Relaxed structures from a DFT study of Ag at the Σ13 (431)[-111] symmetric tilt grain boundary in bcc Mo

They can include metastable forms and reference structures, such as a clean host or a free molecule. Learned potentials proposed many of the starting structures, and made any amorphous part.

A periodic cell (AgMo159), relaxed in r2SCAN with the first 24 atoms held:
160
Lattice="10.9146 0 0 -4.5478 9.2756 0 0 0 25.2111" pbc="T T T"
Mo 1.447 1.663 0.618
Mo 4.175 1.663 0.618
Mo 6.904 1.663 0.618
Mo 9.633 1.663 0.618
Mo -2.049 4.208 0.898
Mo 0.68 4.208 0.898
Mo 3.409 4.208 0.898
Mo 6.138 4.208 0.898
Mo -2.865 6.838 1.715
Mo -0.137 6.838 1.715
Mo 2.592 6.838 1.715
Mo 5.321 6.838 1.715
Mo -0.591 2.2 23.496
Mo 2.138 2.2 23.496
Mo 4.866 2.2 23.496
Mo 7.595 2.2 23.496
Mo -4.323 8.845 24.313
Mo -1.594 8.845 24.313
Mo 1.135 8.845 24.313
Mo 3.864 8.845 24.313
Mo -0.827 6.301 24.593
Mo 1.902 6.301 24.593
Mo 4.63 6.301 24.593
Mo 7.359 6.301 24.593
Mo -3.893 9.242 2.328
Mo -1.165 9.242 2.33
Mo 1.564 9.242 2.327
Mo 4.293 9.243 2.329
Mo -0.265 2.516 2.942
Mo 2.463 2.516 2.942
Mo 5.192 2.517 2.942
Mo 7.922 2.515 2.945
Mo -1.123 4.974 3.455
Mo 1.607 4.974 3.455
Mo 4.335 4.974 3.455
Mo 7.065 4.974 3.454
Mo -2.056 7.478 4.163
Mo 0.677 7.475 4.158
Mo 3.402 7.478 4.157
Mo 6.133 7.474 4.154
Mo 1.582 0.706 4.778
Mo 4.311 0.706 4.773
Mo 7.038 0.706 4.774
Mo 9.771 0.703 4.776
Mo 0.659 3.206 5.377
Mo 3.386 3.207 5.378
Mo 6.115 3.208 5.376
Mo 8.845 3.207 5.377
Mo -0.22 5.692 5.966
Mo 2.507 5.692 5.969
Mo 5.238 5.697 5.962
Mo 7.966 5.692 5.97
Mo -3.883 8.208 6.648
Mo -1.151 8.203 6.632
Mo 1.569 8.206 6.635
Mo 4.306 8.206 6.632
Mo -0.216 1.416 7.235
Mo 2.511 1.417 7.23
Mo 5.238 1.418 7.232
Mo 7.972 1.416 7.226
Mo -1.133 3.913 7.839
Mo 1.584 3.917 7.831
Mo 4.32 3.918 7.829
Mo 7.04 3.917 7.831
Mo -2.054 6.415 8.439
Mo 0.676 6.423 8.442
Mo 3.409 6.419 8.434
Mo 6.123 6.412 8.443
Mo -2.981 8.909 9.125
Mo 2.487 8.921 9.128
Mo -0.264 8.93 9.151
Mo 5.196 8.924 9.156
Mo 0.73 2.082 9.699
Mo 3.429 2.115 9.662
Mo 6.172 2.104 9.66
Mo 8.89 2.114 9.658
Mo -0.216 4.663 10.28
Mo 2.516 4.675 10.262
Mo 5.247 4.653 10.293
Mo 7.972 4.653 10.273
Mo -1.263 7.055 10.868
Mo 1.488 7.081 10.879
Mo 4.201 7.057 10.888
Mo 6.937 7.057 10.886
Mo 5.324 0.409 11.65
Mo 7.952 0.418 11.708
Mo 10.587 0.369 11.698
Ag 2.528 0.471 11.955
Mo 4.457 2.943 11.989
Mo -1.007 2.953 11.989
Mo 7.19 2.975 11.995
Mo 1.724 3.094 12
Mo -3.307 7.558 13.227
Mo -0.545 7.635 13.207
Mo 2.174 7.601 13.227
Mo 4.891 7.59 13.229
Mo 0.189 5.088 13.525
Mo 2.929 5.057 13.495
Mo 5.657 5.054 13.51
Mo 8.4 5.07 13.507
Mo 6.495 2.435 14.326
Mo 9.217 2.439 14.324
Mo 1.036 2.464 14.328
Mo 3.756 2.45 14.342
Mo 2.054 0.026 14.927
Mo 4.791 0.035 14.941
Mo 7.517 0.028 14.937
Mo 10.244 0.038 14.933
Mo 1.152 6.76 15.547
Mo 6.616 6.756 15.547
Mo -1.569 6.765 15.551
Mo 3.888 6.757 15.557
Mo -0.718 4.303 16.069
Mo 2.009 4.303 16.069
Mo 4.743 4.299 16.063
Mo 7.475 4.3 16.067
Mo 0.215 1.797 16.767
Mo 2.945 1.795 16.772
Mo 5.677 1.794 16.772
Mo 8.405 1.793 16.77
Mo -3.417 8.571 17.377
Mo -0.689 8.57 17.38
Mo 2.04 8.568 17.383
Mo 4.772 8.568 17.38
Mo -2.493 6.067 17.983
Mo 0.233 6.066 17.986
Mo 2.963 6.066 17.983
Mo 5.694 6.064 17.988
Mo -1.612 3.577 18.577
Mo 1.114 3.578 18.577
Mo 3.844 3.576 18.576
Mo 6.574 3.578 18.576
Mo 2.05 1.065 19.245
Mo 4.779 1.065 19.247
Mo 7.508 1.063 19.247
Mo 10.236 1.065 19.247
Mo -1.619 7.853 19.836
Mo 1.111 7.853 19.836
Mo 3.84 7.853 19.836
Mo 6.569 7.853 19.837
Mo -0.696 5.35 20.439
Mo 2.034 5.348 20.439
Mo 4.763 5.349 20.438
Mo 7.492 5.349 20.44
Mo 0.22 2.845 21.055
Mo 2.95 2.845 21.053
Mo 5.678 2.846 21.053
Mo 8.407 2.845 21.053
Mo 1.151 0.34 21.756
Mo 3.88 0.34 21.757
Mo 6.609 0.341 21.757
Mo 9.338 0.34 21.757
Mo -2.539 7.157 22.269
Mo 0.189 7.158 22.269
Mo 2.917 7.157 22.269
Mo 5.646 7.157 22.269
Mo -1.619 4.608 22.884
Mo 1.11 4.607 22.883
Mo 3.839 4.607 22.884
Mo 6.568 4.606 22.883

A periodic cell (AgMo159), relaxed in r2SCAN with the first 24 atoms held:
160
Lattice="10.9146 0 0 -4.5478 9.2756 0 0 0 25.2111" pbc="T T T"
Mo 1.447 1.663 0.618
Mo 4.175 1.663 0.618
Mo 6.904 1.663 0.618
Mo 9.633 1.663 0.618
Mo -2.049 4.208 0.898
Mo 0.68 4.208 0.898
Mo 3.409 4.208 0.898
Mo 6.138 4.208 0.898
Mo -2.865 6.838 1.715
Mo -0.137 6.838 1.715
Mo 2.592 6.838 1.715
Mo 5.321 6.838 1.715
Mo -0.591 2.2 23.496
Mo 2.138 2.2 23.496
Mo 4.866 2.2 23.496
Mo 7.595 2.2 23.496
Mo -4.323 8.845 24.313
Mo -1.594 8.845 24.313
Mo 1.135 8.845 24.313
Mo 3.864 8.845 24.313
Mo -0.827 6.301 24.593
Mo 1.902 6.301 24.593
Mo 4.63 6.301 24.593
Mo 7.359 6.301 24.593
Mo -3.891 9.245 2.328
Mo -1.165 9.247 2.33
Mo 1.566 9.245 2.33
Mo 4.293 9.247 2.328
Mo -0.263 2.521 2.939
Mo 2.464 2.524 2.946
Mo 5.195 2.523 2.942
Mo 7.922 2.524 2.942
Mo -1.116 4.98 3.456
Mo 1.609 4.984 3.461
Mo 4.339 4.981 3.455
Mo 7.068 4.982 3.456
Mo -2.048 7.487 4.16
Mo 0.677 7.488 4.16
Mo 3.408 7.487 4.161
Mo 6.136 7.487 4.157
Mo 1.588 0.718 4.779
Mo 4.315 0.719 4.773
Mo 7.043 0.718 4.775
Mo 9.775 0.723 4.771
Mo 0.668 3.226 5.383
Mo 3.396 3.222 5.376
Mo 6.116 3.223 5.384
Mo 8.855 3.222 5.376
Mo -0.214 5.715 5.974
Mo 2.515 5.711 5.963
Mo 5.246 5.706 5.965
Mo 7.974 5.711 5.965
Mo -3.88 8.224 6.633
Mo -1.143 8.222 6.645
Mo 1.573 8.227 6.638
Mo 4.311 8.228 6.627
Mo -0.215 1.432 7.231
Mo 2.517 1.435 7.227
Mo 5.245 1.439 7.236
Mo 7.975 1.429 7.231
Mo -1.135 3.937 7.833
Mo 1.587 3.935 7.822
Mo 7.07 3.933 7.819
Mo 4.307 3.944 7.855
Mo 6.148 6.441 8.434
Mo -2.047 6.451 8.441
Mo 3.431 6.477 8.403
Mo 0.703 6.426 8.461
Mo -2.987 8.95 9.146
Mo -0.257 8.958 9.145
Mo 2.469 8.949 9.16
Mo 5.211 8.946 9.157
Mo 0.722 2.142 9.656
Mo 3.438 2.111 9.676
Mo 6.175 2.129 9.666
Mo 8.897 2.119 9.665
Mo 5.348 4.679 10.234
Mo -0.239 4.689 10.279
Mo 7.999 4.679 10.273
Ag 2.62 4.775 10.423
Mo -1.259 7.103 10.886
Mo 4.21 7.064 10.879
Mo 6.949 7.089 10.888
Mo 1.416 7.161 10.899
Mo 2.481 0.442 11.748
Mo 7.95 0.424 11.723
Mo 10.662 0.413 11.717
Mo 5.227 0.47 11.742
Mo 1.677 2.891 12.019
Mo -1.007 2.968 11.988
Mo 4.436 3.014 11.976
Mo 7.189 2.985 11.987
Mo -3.298 7.586 13.23
Mo -0.572 7.574 13.229
Mo 2.153 7.575 13.209
Mo 4.891 7.587 13.218
Mo 0.197 5.03 13.53
Mo 2.928 5.023 13.549
Mo 8.38 5.04 13.522
Mo 5.663 5.052 13.523
Mo 1.021 2.393 14.311
Mo 3.758 2.412 14.313
Mo 6.471 2.413 14.304
Mo 9.205 2.409 14.321
Mo 2.044 0.002 14.944
Mo 4.772 0.003 14.931
Mo 7.497 0.001 14.923
Mo 10.225 0.004 14.936
Mo 3.869 6.731 15.546
Mo -1.582 6.734 15.556
Mo 1.142 6.734 15.554
Mo 6.6 6.735 15.553
Mo -0.721 4.269 16.066
Mo 2.006 4.274 16.069
Mo 4.737 4.272 16.066
Mo 7.461 4.274 16.063
Mo 0.203 1.77 16.779
Mo 2.933 1.772 16.761
Mo 5.665 1.769 16.764
Mo 8.388 1.771 16.762
Mo -3.427 8.546 17.385
Mo -0.696 8.547 17.383
Mo 2.032 8.546 17.378
Mo 4.755 8.547 17.381
Mo -2.502 6.044 17.984
Mo 0.227 6.044 17.986
Mo 2.955 6.043 17.984
Mo 5.681 6.044 17.983
Mo -1.623 3.558 18.576
Mo 1.11 3.557 18.577
Mo 3.838 3.556 18.575
Mo 6.566 3.557 18.575
Mo 2.045 1.046 19.247
Mo 4.772 1.048 19.242
Mo 7.5 1.048 19.244
Mo 10.229 1.048 19.242
Mo -1.623 7.838 19.837
Mo 1.105 7.838 19.836
Mo 3.834 7.839 19.836
Mo 6.561 7.837 19.835
Mo -0.7 5.336 20.437
Mo 2.029 5.336 20.437
Mo 4.757 5.335 20.437
Mo 7.486 5.336 20.437
Mo 0.217 2.833 21.051
Mo 2.946 2.835 21.052
Mo 5.675 2.835 21.053
Mo 8.404 2.834 21.051
Mo 1.147 0.332 21.757
Mo 3.876 0.331 21.759
Mo 6.604 0.332 21.757
Mo 9.333 0.331 21.759
Mo 0.186 7.149 22.268
Mo 2.914 7.149 22.268
Mo 5.643 7.149 22.268
Mo -2.543 7.15 22.269
Mo -1.62 4.603 22.883
Mo 1.108 4.603 22.883
Mo 3.837 4.604 22.882
Mo 6.566 4.603 22.882

A periodic cell (AgMo159), relaxed in r2SCAN with the first 24 atoms held:
160
Lattice="10.9146 0 0 -4.5478 9.2756 0 0 0 25.2111" pbc="T T T"
Mo 1.447 1.663 0.618
Mo 4.175 1.663 0.618
Mo 6.904 1.663 0.618
Mo 9.633 1.663 0.618
Mo -2.049 4.208 0.898
Mo 0.68 4.208 0.898
Mo 3.409 4.208 0.898
Mo 6.138 4.208 0.898
Mo -2.865 6.838 1.715
Mo -0.137 6.838 1.715
Mo 2.592 6.838 1.715
Mo 5.321 6.838 1.715
Mo -0.591 2.2 23.496
Mo 2.138 2.2 23.496
Mo 4.866 2.2 23.496
Mo 7.595 2.2 23.496
Mo -4.323 8.845 24.313
Mo -1.594 8.845 24.313
Mo 1.135 8.845 24.313
Mo 3.864 8.845 24.313
Mo -0.827 6.301 24.593
Mo 1.902 6.301 24.593
Mo 4.63 6.301 24.593
Mo 7.359 6.301 24.593
Mo -3.893 9.246 2.33
Mo -1.164 9.245 2.329
Mo 1.565 9.246 2.33
Mo 4.292 9.247 2.33
Mo -0.263 2.519 2.941
Mo 2.465 2.521 2.942
Mo 5.194 2.521 2.943
Mo 7.921 2.521 2.94
Mo -1.122 4.977 3.452
Mo 1.607 4.98 3.457
Mo 4.337 4.979 3.454
Mo 7.063 4.98 3.456
Mo -2.053 7.486 4.161
Mo 0.676 7.485 4.16
Mo 3.406 7.484 4.158
Mo 6.132 7.484 4.158
Mo 1.583 0.716 4.775
Mo 4.312 0.715 4.779
Mo 7.04 0.714 4.78
Mo 9.768 0.718 4.778
Mo 0.666 3.216 5.38
Mo 3.392 3.216 5.378
Mo 6.12 3.217 5.376
Mo 8.85 3.222 5.371
Mo -0.222 5.703 5.955
Mo 2.516 5.702 5.96
Mo 5.233 5.707 5.975
Mo 7.967 5.708 5.964
Mo -3.883 8.224 6.635
Mo -1.16 8.226 6.634
Mo 1.579 8.221 6.63
Mo 4.306 8.217 6.634
Mo -0.215 1.437 7.231
Mo 2.524 1.428 7.247
Mo 5.239 1.426 7.242
Mo 7.972 1.431 7.234
Mo -1.138 3.93 7.833
Mo 1.605 3.933 7.841
Mo 4.327 3.93 7.831
Mo 7.055 3.928 7.824
Mo -2.06 6.444 8.438
Mo 0.648 6.417 8.36
Mo 6.136 6.442 8.437
Mo 3.392 6.457 8.451
Mo -2.987 8.958 9.148
Mo -0.232 8.921 9.182
Mo 2.51 8.985 9.152
Mo 5.218 8.959 9.15
Mo 0.721 2.143 9.676
Mo 3.452 2.11 9.683
Mo 6.18 2.121 9.669
Mo 8.923 2.146 9.678
Mo -0.191 4.718 10.283
Mo 2.57 4.677 10.273
Mo 5.266 4.674 10.259
Mo 7.979 4.675 10.26
Mo -1.374 7.082 10.879
Ag 1.354 7.112 10.861
Mo 4.241 7.076 10.877
Mo 6.915 7.094 10.892
Mo 7.964 0.45 11.726
Mo -0.209 0.458 11.732
Mo 2.506 0.453 11.74
Mo 5.253 0.492 11.851
Mo -0.989 3.003 11.988
Mo 1.747 3.02 11.989
Mo 4.469 3.002 11.997
Mo 7.199 2.999 11.988
Mo -3.3 7.593 13.228
Mo -0.568 7.567 13.218
Mo 4.884 7.586 13.221
Mo 2.193 7.542 13.273
Mo 5.67 5.046 13.536
Mo 8.382 5.042 13.524
Mo 0.193 5.027 13.558
Mo 2.946 5.022 13.572
Mo 1.033 2.406 14.314
Mo 3.761 2.416 14.318
Mo 6.486 2.414 14.311
Mo 9.213 2.407 14.312
Mo 2.056 0.007 14.929
Mo 4.766 0.006 14.919
Mo 10.231 0.009 14.929
Mo 2.947 9.268 14.914
Mo -1.575 6.745 15.549
Mo 1.163 6.746 15.545
Mo 3.894 6.738 15.568
Mo 6.608 6.74 15.559
Mo -0.712 4.278 16.063
Mo 2.019 4.276 16.081
Mo 4.752 4.274 16.077
Mo 7.474 4.279 16.067
Mo 0.213 1.774 16.763
Mo 2.942 1.774 16.767
Mo 5.674 1.771 16.76
Mo 8.399 1.78 16.763
Mo -0.69 8.549 17.382
Mo -3.42 8.553 17.381
Mo 2.037 8.552 17.381
Mo 4.764 8.556 17.38
Mo -2.494 6.045 17.984
Mo 0.23 6.048 17.986
Mo 2.962 6.048 17.988
Mo 5.694 6.048 17.991
Mo -1.615 3.558 18.575
Mo 1.113 3.562 18.577
Mo 3.846 3.56 18.579
Mo 6.573 3.561 18.579
Mo 2.049 1.051 19.244
Mo 4.778 1.05 19.244
Mo 7.506 1.052 19.245
Mo 10.235 1.052 19.245
Mo -1.619 7.842 19.836
Mo 1.111 7.843 19.837
Mo 3.839 7.843 19.837
Mo 6.568 7.842 19.836
Mo -0.695 5.34 20.438
Mo 2.034 5.339 20.44
Mo 4.762 5.339 20.44
Mo 7.492 5.339 20.439
Mo 0.221 2.838 21.052
Mo 2.95 2.836 21.052
Mo 5.679 2.837 21.053
Mo 8.408 2.837 21.051
Mo 1.151 0.335 21.758
Mo 3.88 0.334 21.757
Mo 6.608 0.335 21.756
Mo 9.337 0.334 21.757
Mo -2.54 7.153 22.268
Mo 0.188 7.152 22.268
Mo 2.917 7.152 22.269
Mo 5.647 7.152 22.269
Mo -1.619 4.604 22.884
Mo 1.11 4.604 22.883
Mo 3.84 4.604 22.883
Mo 6.568 4.604 22.882

A periodic cell (AgMo159), relaxed in r2SCAN with the first 24 atoms held:
160
Lattice="10.9146 0 0 -4.5478 9.2756 0 0 0 25.2111" pbc="T T T"
Mo 1.447 1.663 0.618
Mo 4.175 1.663 0.618
Mo 6.904 1.663 0.618
Mo 9.633 1.663 0.618
Mo -2.049 4.208 0.898
Mo 0.68 4.208 0.898
Mo 3.409 4.208 0.898
Mo 6.138 4.208 0.898
Mo -2.865 6.838 1.715
Mo -0.137 6.838 1.715
Mo 2.592 6.838 1.715
Mo 5.321 6.838 1.715
Mo -0.591 2.2 23.496
Mo 2.138 2.2 23.496
Mo 4.866 2.2 23.496
Mo 7.595 2.2 23.496
Mo -4.323 8.845 24.313
Mo -1.594 8.845 24.313
Mo 1.135 8.845 24.313
Mo 3.864 8.845 24.313
Mo -0.827 6.301 24.593
Mo 1.902 6.301 24.593
Mo 4.63 6.301 24.593
Mo 7.359 6.301 24.593
Mo -3.896 9.244 2.328
Mo -1.168 9.244 2.33
Mo 1.559 9.244 2.33
Mo 4.29 9.244 2.331
Mo -0.27 2.518 2.941
Mo 2.459 2.518 2.942
Mo 5.186 2.52 2.942
Mo 7.915 2.518 2.941
Mo -1.128 4.976 3.455
Mo 1.601 4.976 3.455
Mo 4.328 4.977 3.455
Mo 7.058 4.975 3.456
Mo -2.06 7.479 4.16
Mo 0.668 7.479 4.159
Mo 3.396 7.479 4.156
Mo 6.128 7.478 4.156
Mo 1.572 0.709 4.773
Mo 4.301 0.709 4.775
Mo 7.024 0.711 4.774
Mo 9.757 0.706 4.769
Mo 0.652 3.212 5.378
Mo 3.378 3.209 5.377
Mo 6.105 3.21 5.374
Mo 8.835 3.21 5.376
Mo -0.234 5.698 5.968
Mo 2.496 5.698 5.972
Mo 5.223 5.698 5.97
Mo 7.954 5.698 5.968
Mo -3.892 8.208 6.635
Mo -1.169 8.21 6.634
Mo 1.561 8.207 6.632
Mo 4.292 8.213 6.628
Mo -0.232 1.418 7.215
Mo 2.499 1.423 7.236
Mo 5.214 1.425 7.245
Mo 7.952 1.42 7.225
Mo -1.156 3.923 7.828
Mo 1.579 3.927 7.833
Mo 4.306 3.921 7.829
Mo 7.026 3.924 7.832
Mo 0.655 6.43 8.442
Mo 3.391 6.434 8.44
Mo 6.114 6.423 8.442
Mo -2.059 6.42 8.453
Mo -2.999 8.922 9.142
Mo -0.263 8.93 9.147
Mo 2.457 8.93 9.143
Mo 5.187 8.925 9.139
Mo 0.651 2.106 9.637
Mo 8.863 2.107 9.649
Mo 3.379 2.127 9.714
Mo 6.144 2.116 9.663
Mo 2.529 4.708 10.231
Mo -0.208 4.637 10.287
Mo 5.218 4.662 10.289
Mo 7.955 4.663 10.271
Mo -1.242 7.055 10.886
Mo 1.485 7.06 10.893
Mo 4.224 7.089 10.894
Mo 6.927 7.063 10.89
Mo 2.482 0.295 11.671
Mo 5.202 0.409 11.696
Mo 7.918 0.407 11.685
Mo 10.669 0.431 11.687
Ag 1.727 2.929 12.008
Mo -1.081 2.967 11.972
Mo 4.504 2.98 12.007
Mo 7.173 2.959 11.994
Mo -3.258 7.611 13.219
Mo -0.526 7.585 13.218
Mo 2.198 7.621 13.223
Mo 4.93 7.635 13.22
Mo 3.035 5.128 13.406
Mo 0.252 5.04 13.463
Mo 5.714 5.087 13.51
Mo 8.419 5.064 13.512
Mo 3.774 2.445 14.333
Mo 6.501 2.439 14.33
Mo 9.25 2.438 14.326
Mo 1.024 2.431 14.42
Mo 2.071 0.036 14.936
Mo 4.799 0.025 14.932
Mo 7.535 0.034 14.943
Mo 10.264 0.02 14.951
Mo 1.178 6.739 15.533
Mo 3.899 6.749 15.546
Mo -1.551 6.751 15.539
Mo 6.629 6.76 15.552
Mo -0.706 4.301 16.066
Mo 2.025 4.285 16.058
Mo 4.753 4.296 16.055
Mo 7.489 4.298 16.066
Mo 0.23 1.787 16.793
Mo 2.968 1.79 16.778
Mo 5.682 1.794 16.765
Mo 8.417 1.794 16.767
Mo -3.397 8.561 17.386
Mo -0.671 8.562 17.375
Mo 2.055 8.564 17.377
Mo 4.783 8.566 17.387
Mo -2.482 6.062 17.984
Mo 0.249 6.06 17.977
Mo 2.974 6.058 17.978
Mo 5.702 6.061 17.98
Mo -1.603 3.575 18.577
Mo 1.128 3.576 18.578
Mo 3.856 3.573 18.575
Mo 6.582 3.573 18.572
Mo 2.062 1.06 19.248
Mo 4.791 1.058 19.249
Mo 7.515 1.061 19.246
Mo 10.244 1.06 19.248
Mo -1.606 7.848 19.835
Mo 1.119 7.849 19.834
Mo 3.847 7.848 19.835
Mo 6.577 7.847 19.837
Mo -0.687 5.345 20.436
Mo 2.042 5.347 20.438
Mo 4.769 5.347 20.438
Mo 7.499 5.346 20.437
Mo 0.228 2.843 21.056
Mo 2.956 2.844 21.052
Mo 5.684 2.844 21.053
Mo 8.411 2.843 21.054
Mo 1.158 0.338 21.757
Mo 3.886 0.338 21.757
Mo 6.614 0.338 21.757
Mo 9.342 0.34 21.755
Mo -2.535 7.156 22.268
Mo 0.194 7.155 22.268
Mo 2.921 7.157 22.268
Mo 5.65 7.156 22.269
Mo -1.616 4.607 22.883
Mo 1.114 4.606 22.882
Mo 3.842 4.606 22.883
Mo 6.57 4.606 22.883

A periodic cell (AgMo159), relaxed in r2SCAN with the first 24 atoms held:
160
Lattice="10.9146 0 0 -4.5478 9.2756 0 0 0 25.2111" pbc="T T T"
Mo 1.447 1.663 0.618
Mo 4.175 1.663 0.618
Mo 6.904 1.663 0.618
Mo 9.633 1.663 0.618
Mo -2.049 4.208 0.898
Mo 0.68 4.208 0.898
Mo 3.409 4.208 0.898
Mo 6.138 4.208 0.898
Mo -2.865 6.838 1.715
Mo -0.137 6.838 1.715
Mo 2.592 6.838 1.715
Mo 5.321 6.838 1.715
Mo -0.591 2.2 23.496
Mo 2.138 2.2 23.496
Mo 4.866 2.2 23.496
Mo 7.595 2.2 23.496
Mo -4.323 8.845 24.313
Mo -1.594 8.845 24.313
Mo 1.135 8.845 24.313
Mo 3.864 8.845 24.313
Mo -0.827 6.301 24.593
Mo 1.902 6.301 24.593
Mo 4.63 6.301 24.593
Mo 7.359 6.301 24.593
Mo -3.891 9.244 2.332
Mo -1.16 9.243 2.333
Mo 1.568 9.243 2.335
Mo 4.297 9.244 2.331
Mo -0.261 2.52 2.944
Mo 2.467 2.519 2.943
Mo 5.196 2.518 2.945
Mo 7.925 2.518 2.947
Mo -1.115 4.981 3.456
Mo 1.613 4.979 3.461
Mo 4.341 4.978 3.453
Mo 7.069 4.977 3.457
Mo -2.046 7.482 4.163
Mo 0.68 7.483 4.164
Mo 3.414 7.481 4.156
Mo 6.132 7.485 4.167
Mo 1.59 0.713 4.775
Mo 4.317 0.71 4.777
Mo 7.046 0.711 4.776
Mo 9.773 0.712 4.779
Mo 0.663 3.212 5.378
Mo 3.401 3.207 5.385
Mo 6.121 3.216 5.378
Mo 8.853 3.217 5.377
Mo -0.216 5.699 5.973
Mo 2.517 5.695 5.962
Mo 5.245 5.702 5.965
Mo 7.975 5.698 5.968
Mo -3.868 8.213 6.634
Mo -1.148 8.215 6.641
Mo 1.583 8.206 6.62
Mo 4.302 8.217 6.654
Mo -0.203 1.423 7.232
Mo 2.519 1.427 7.232
Mo 7.979 1.435 7.228
Mo 5.269 1.406 7.257
Mo -1.13 3.927 7.833
Mo 1.593 3.922 7.826
Mo 4.33 3.922 7.828
Mo 7.048 3.937 7.837
Mo -2.05 6.431 8.447
Mo 3.426 6.396 8.431
Mo 6.146 6.436 8.439
Mo 0.703 6.456 8.447
Mo -2.966 8.941 9.157
Mo -0.28 8.93 9.172
Mo 5.275 8.939 9.15
Ag 2.522 8.922 9.324
Mo 0.727 2.125 9.67
Mo 3.446 2.127 9.665
Mo 8.887 2.087 9.667
Mo 6.157 2.182 9.677
Mo -0.21 4.656 10.255
Mo 2.527 4.661 10.271
Mo 5.243 4.694 10.288
Mo 7.981 4.679 10.27
Mo 1.415 6.995 10.949
Mo -1.256 7.066 10.9
Mo 4.193 7.114 10.854
Mo 6.947 7.08 10.891
Mo 2.519 0.433 11.73
Mo 5.264 0.426 11.683
Mo -0.189 0.457 11.749
Mo 8.079 0.528 11.951
Mo -0.991 3.003 11.984
Mo 1.735 2.98 11.99
Mo 4.451 2.977 11.993
Mo 7.181 2.999 11.984
Mo -3.302 7.591 13.225
Mo -0.575 7.595 13.229
Mo 2.142 7.574 13.225
Mo 4.874 7.562 13.209
Mo 2.925 5.05 13.516
Mo 5.654 5.047 13.522
Mo 0.199 5.052 13.516
Mo 8.389 5.057 13.52
Mo 1.019 2.426 14.315
Mo 3.755 2.424 14.322
Mo 6.484 2.431 14.313
Mo 9.21 2.433 14.309
Mo 2.034 0.021 14.928
Mo 4.771 0.022 14.928
Mo 7.495 0.02 14.924
Mo 10.214 0.014 14.905
Mo 3.872 6.747 15.548
Mo -1.585 6.749 15.553
Mo 1.145 6.748 15.553
Mo 6.601 6.749 15.551
Mo -0.721 4.289 16.069
Mo 2.004 4.285 16.063
Mo 4.733 4.285 16.064
Mo 7.466 4.286 16.062
Mo 0.201 1.782 16.757
Mo 2.932 1.782 16.762
Mo 5.665 1.783 16.765
Mo 8.39 1.78 16.757
Mo -3.431 8.56 17.374
Mo -0.699 8.559 17.378
Mo 2.028 8.557 17.38
Mo 4.758 8.559 17.372
Mo -2.504 6.056 17.983
Mo 0.226 6.052 17.984
Mo 2.955 6.054 17.982
Mo 5.683 6.054 17.981
Mo -1.621 3.567 18.573
Mo 1.108 3.565 18.574
Mo 3.836 3.567 18.574
Mo 6.566 3.567 18.573
Mo 2.042 1.056 19.241
Mo 4.77 1.058 19.243
Mo 7.501 1.056 19.242
Mo 10.227 1.056 19.241
Mo -1.625 7.847 19.832
Mo 1.105 7.846 19.833
Mo 3.835 7.846 19.833
Mo 6.561 7.847 19.833
Mo -0.7 5.343 20.435
Mo 2.029 5.342 20.436
Mo 4.757 5.343 20.436
Mo 7.485 5.343 20.436
Mo 0.217 2.84 21.05
Mo 2.945 2.84 21.052
Mo 5.674 2.84 21.051
Mo 8.403 2.841 21.051
Mo 1.148 0.336 21.756
Mo 3.876 0.336 21.756
Mo 6.605 0.336 21.756
Mo 9.333 0.337 21.756
Mo -2.543 7.154 22.267
Mo 0.185 7.154 22.267
Mo 2.914 7.153 22.267
Mo 5.642 7.154 22.267
Mo -1.622 4.605 22.881
Mo 1.107 4.606 22.881
Mo 3.837 4.605 22.881
Mo 6.565 4.606 22.881
